Relaxed structures: Fm-3m Ag(100) on C2/m Pt3Si(11-1)

10 cells of Ag(100) on 3 of Pt3Si(11-1), with [01-1] along [101]; the film is strained by −0.9% and −3.0% in the plane and +2.7% along its normal. The learned potential PET-MAD placed the film on the substrate, for up to three pairs of terminations. DFT then relaxed up to 6 Å on each side of the interface, with the rest of the substrate held and the rest of the film rigid, and the same atoms of each slab alone.

The interface (Ag60Pt54Si18), relaxed in r2SCAN+rVV10:
132
Lattice="-2.8051 4.8663 0 -13.6632 -4.8663 0 0 0 38.4" pbc="T T F"
Pt -14.165 0.436 7.129
Pt -8.675 0.436 7.129
Pt -3.186 0.436 7.129
Pt -11.364 -0.24 7.348
Pt -5.875 -0.24 7.348
Pt -3.191 4.627 7.348
Si -12.477 -2.385 7.395
Si -6.988 -2.385 7.395
Si -4.304 2.481 7.395
Pt -14.894 -2.381 7.585
Pt -9.405 -2.381 7.585
Pt -6.72 2.485 7.585
Si -15.405 -0.555 9.197
Si -9.916 -0.555 9.197
Si -4.427 -0.555 9.197
Pt -13.067 -1.024 9.361
Pt -7.578 -1.024 9.361
Pt -4.893 3.842 9.361
Pt -11.357 -3.272 9.531
Pt -8.673 1.595 9.531
Pt -3.183 1.595 9.531
Pt -14.137 -3.6 10.034
Pt -11.453 1.266 10.034
Pt -5.963 1.266 10.034
Pt -10.936 -1.229 11.277
Pt -5.447 -1.229 11.277
Pt -2.763 3.638 11.277
Pt -13.766 -1.529 11.894
Pt -8.277 -1.529 11.894
Pt -5.592 3.337 11.894
Si -12.554 0.581 11.97
Si -7.065 0.581 11.97
Si -1.575 0.581 11.97
Pt -12.122 -3.823 12.085
Pt -9.437 1.043 12.085
Pt -3.948 1.043 12.085
Pt -10.065 -2.637 13.714
Pt -7.38 2.229 13.714
Pt -1.891 2.229 13.714
Si -12.437 -2.175 13.829
Si -6.948 -2.175 13.829
Si -4.263 2.692 13.829
Pt -11.226 -0.063 13.887
Pt -5.738 -0.062 13.876
Pt -0.232 -0.052 13.865
Pt -14.04 -0.379 14.498
Pt -8.57 -0.381 14.505
Pt -3.064 -0.365 14.469
Pt -13.513 -2.867 15.807
Pt -10.858 1.985 15.788
Pt -5.372 2.005 15.769
Pt -2.659 1.649 16.231
Pt -10.816 -3.261 16.302
Pt -8.168 1.646 16.255
Pt -6.451 -0.597 16.425
Pt -3.718 4.281 16.395
Si -4.129 -1.038 16.492
Pt -11.864 -0.642 16.46
Si -9.543 -1.071 16.614
Si -15.068 -1.033 16.561
Pt -4.655 0.82 18.22
Pt -12.85 -4.101 18.341
Si -12.505 0.744 18.33
Si -7.023 0.846 18.301
Si -1.572 0.804 18.287
Pt -10.118 0.857 18.284
Pt -5.471 3.56 18.363
Pt -13.655 -1.374 18.459
Pt -8.115 -1.269 18.538
Pt -2.751 2.806 18.664
Pt -8.144 2.878 18.673
Pt -10.828 -2.11 18.777
Ag -8.721 -2.888 20.745
Ag -3.75 -0.1 20.713
Ag -13.991 0.56 20.705
Ag -10.047 -0.393 20.811
Ag -7.758 1.214 20.845
Ag -1.394 1.77 20.812
Ag -5.07 2.353 20.777
Ag -12.542 -1.848 20.939
Ag -2.848 4.242 20.89
Ag -6.418 -1.198 20.968
Ag -10.62 -2.34 22.909
Ag -14.523 -1.257 22.939
Ag -1.931 -0.347 22.914
Ag -12.041 0.118 22.913
Ag -5.731 0.641 22.948
Ag -9.656 1.624 22.93
Ag -3.287 2.089 22.905
Ag -7.149 3.053 22.921
Ag -13.142 -3.712 22.966
Ag -8.242 -0.789 22.982
Ag -8.737 -2.772 25.038
Ag -12.586 -1.796 25.033
Ag -6.285 -1.305 25.034
Ag -10.151 -0.342 25.034
Ag -3.827 0.145 25.026
Ag -13.991 0.639 25.035
Ag -7.692 1.137 25.039
Ag -1.393 1.623 25.033
Ag -5.223 2.582 25.029
Ag -2.794 4.05 25.028
Ag -13.118 -3.74 27.129
Ag -10.666 -2.281 27.129
Ag -14.52 -1.307 27.129
Ag -8.214 -0.821 27.129
Ag -1.907 -0.334 27.129
Ag -12.068 0.153 27.129
Ag -5.762 0.639 27.129
Ag -9.616 1.613 27.129
Ag -3.309 2.099 27.129
Ag -7.164 3.072 27.129
Ag -8.741 -2.77 29.231
Ag -12.596 -1.797 29.231
Ag -6.289 -1.31 29.231
Ag -10.144 -0.337 29.231
Ag -3.837 0.15 29.231
Ag -13.998 0.636 29.231
Ag -7.692 1.123 29.231
Ag -1.385 1.61 29.231
Ag -5.239 2.583 29.231
Ag -2.787 4.043 29.231
Ag -13.122 -3.743 31.297
Ag -10.67 -2.283 31.297
Ag -14.524 -1.31 31.297
Ag -8.218 -0.823 31.297
Ag -1.911 -0.336 31.297
Ag -12.072 0.15 31.297
Ag -5.765 0.637 31.297
Ag -9.62 1.61 31.297
Ag -3.313 2.097 31.297
Ag -7.168 3.07 31.297

The strained slab of Fm-3m Ag(100) alone (Ag60), relaxed in r2SCAN+rVV10:
60
Lattice="-2.8051 4.8663 0 -13.6632 -4.8663 0 0 0 24" pbc="T T F"
Ag -8.746 -2.773 6.785
Ag -12.6 -1.8 6.785
Ag -6.294 -1.313 6.785
Ag -10.148 -0.34 6.785
Ag -3.841 0.147 6.785
Ag -14.003 0.633 6.785
Ag -7.696 1.12 6.785
Ag -1.389 1.607 6.785
Ag -5.244 2.58 6.785
Ag -2.792 4.04 6.785
Ag -13.124 -3.746 8.851
Ag -10.672 -2.287 8.851
Ag -14.527 -1.313 8.851
Ag -8.22 -0.827 8.851
Ag -1.913 -0.34 8.851
Ag -12.074 0.147 8.851
Ag -5.768 0.633 8.851
Ag -9.622 1.606 8.851
Ag -3.315 2.093 8.851
Ag -7.17 3.066 8.851
Ag -8.742 -2.773 10.952
Ag -12.597 -1.8 10.952
Ag -6.29 -1.313 10.952
Ag -10.145 -0.34 10.952
Ag -3.838 0.147 10.952
Ag -14 0.633 10.952
Ag -7.693 1.12 10.952
Ag -1.386 1.606 10.952
Ag -5.241 2.58 10.952
Ag -2.789 4.04 10.952
Ag -13.12 -3.746 13.048
Ag -10.668 -2.286 13.048
Ag -14.523 -1.313 13.048
Ag -8.216 -0.826 13.048
Ag -1.909 -0.34 13.048
Ag -12.07 0.147 13.048
Ag -5.764 0.634 13.048
Ag -9.618 1.607 13.048
Ag -3.312 2.094 13.048
Ag -7.166 3.067 13.048
Ag -8.743 -2.776 15.149
Ag -12.598 -1.803 15.149
Ag -6.291 -1.316 15.149
Ag -10.146 -0.343 15.149
Ag -3.839 0.144 15.149
Ag -14.001 0.631 15.149
Ag -7.694 1.117 15.149
Ag -1.387 1.604 15.149
Ag -5.242 2.577 15.149
Ag -2.789 4.037 15.149
Ag -13.124 -3.748 17.215
Ag -10.672 -2.288 17.215
Ag -14.527 -1.315 17.215
Ag -8.22 -0.829 17.215
Ag -1.913 -0.342 17.215
Ag -12.074 0.145 17.215
Ag -5.768 0.631 17.215
Ag -9.622 1.605 17.215
Ag -3.315 2.091 17.215
Ag -7.17 3.064 17.215

The interface (Ag60Pt54Si18), relaxed in r2SCAN+rVV10:
132
Lattice="-2.8051 4.8663 0 -13.6632 -4.8663 0 0 0 38.4" pbc="T T F"
Pt -12.92 -4.317 7.176
Pt -10.236 0.55 7.176
Pt -4.746 0.55 7.176
Si -12.471 1.022 7.309
Si -6.981 1.022 7.309
Si -1.492 1.022 7.309
Pt -13.833 -1.695 7.498
Pt -8.344 -1.695 7.498
Pt -5.66 3.171 7.498
Pt -11.129 -1.979 7.649
Pt -5.64 -1.979 7.649
Pt -2.956 2.888 7.649
Pt -13.796 0.453 9.174
Pt -8.306 0.453 9.174
Pt -2.817 0.453 9.174
Si -12.587 -2.52 9.496
Si -7.098 -2.52 9.496
Si -4.413 2.346 9.496
Pt -13.741 -4.721 9.73
Pt -11.056 0.145 9.73
Pt -5.567 0.145 9.73
Pt -14.984 -2.18 9.991
Pt -9.495 -2.18 9.991
Pt -6.81 2.687 9.991
Pt -12.903 -1.021 11.433
Pt -7.414 -1.021 11.433
Pt -4.73 3.845 11.433
Pt -11.348 -3.299 11.685
Si -15.283 -0.531 11.683
Si -9.793 -0.531 11.683
Si -4.304 -0.531 11.683
Pt -8.664 1.568 11.685
Pt -3.175 1.568 11.685
Pt -14.127 -3.56 12.254
Pt -11.443 1.307 12.254
Pt -5.953 1.307 12.254
Pt -10.979 -1.264 13.539
Pt -5.489 -1.264 13.539
Pt -2.805 3.602 13.539
Pt -8.276 -1.516 14.01
Pt -13.791 -1.541 14.12
Si -12.638 0.527 14.094
Si -7.134 0.591 14.101
Pt -5.583 3.353 14.073
Si -1.574 0.587 14.166
Pt -9.497 1.081 14.293
Pt -3.938 1.074 14.278
Pt -12.191 -3.783 14.378
Pt -10.035 -2.68 15.796
Pt -7.414 2.242 15.871
Pt -5.756 -0.04 16.006
Pt -1.985 2.23 15.985
Si -6.962 -2.221 16.111
Pt -11.254 -0.126 16.085
Si -4.363 2.63 16.107
Pt -0.3 -0.048 16.154
Si -12.397 -2.313 16.344
Pt -8.486 -0.344 16.469
Pt -3.07 -0.351 16.629
Pt -13.979 -0.395 16.685
Pt -8.266 -2.815 17.994
Pt -5.574 1.879 18.026
Pt -13.773 -2.945 18.228
Si -15.484 -1.277 18.231
Si -9.781 -0.941 18.293
Pt -11.016 -3.078 18.398
Si -4.338 -1.243 18.404
Pt -6.553 -0.636 18.545
Pt -8.413 1.508 18.451
Pt -2.924 1.51 18.639
Pt -12.004 -0.426 18.717
Pt -4.021 4.187 18.705
Ag -12.407 -2.323 20.74
Ag -3.492 -0.434 20.69
Ag -13.812 0.13 20.729
Ag -11.289 1.546 20.717
Ag -4.932 1.986 20.723
Ag -9.903 -0.896 20.794
Ag -1.062 1.047 20.833
Ag -2.473 3.428 20.846
Ag -5.99 -1.938 20.869
Ag -7.425 0.509 20.867
Ag -10.421 -2.835 22.844
Ag -11.83 -0.39 22.844
Ag -12.842 -4.31 22.885
Ag -14.244 -1.869 22.893
Ag -7.96 -1.426 22.883
Ag -5.452 0.041 22.856
Ag -9.358 1.017 22.896
Ag -3.034 1.492 22.879
Ag -6.848 2.478 22.869
Ag -4.433 3.934 22.876
Ag -12.322 -2.363 24.965
Ag -6.006 -1.898 24.964
Ag -9.88 -0.914 24.968
Ag -3.555 -0.443 24.974
Ag -13.724 0.071 24.975
Ag -7.405 0.533 24.971
Ag -1.107 1.028 24.978
Ag -11.282 1.52 24.971
Ag -4.957 1.989 24.97
Ag -2.513 3.46 24.975
Ag -12.844 -4.325 27.065
Ag -10.392 -2.865 27.065
Ag -14.247 -1.892 27.065
Ag -7.94 -1.405 27.065
Ag -11.795 -0.432 27.065
Ag -5.488 0.055 27.065
Ag -9.343 1.028 27.065
Ag -3.036 1.515 27.065
Ag -6.891 2.488 27.065
Ag -4.438 3.948 27.065
Ag -12.322 -2.381 29.167
Ag -6.016 -1.895 29.167
Ag -9.87 -0.922 29.167
Ag -3.563 -0.435 29.167
Ag -13.725 0.052 29.167
Ag -7.418 0.538 29.167
Ag -1.111 1.025 29.167
Ag -11.273 1.512 29.167
Ag -4.966 1.998 29.167
Ag -2.514 3.458 29.167
Ag -12.848 -4.327 31.233
Ag -10.396 -2.867 31.233
Ag -14.251 -1.894 31.233
Ag -7.944 -1.408 31.233
Ag -11.799 -0.434 31.233
Ag -5.492 0.052 31.233
Ag -9.347 1.026 31.233
Ag -3.04 1.512 31.233
Ag -6.894 2.486 31.233
Ag -4.442 3.945 31.233
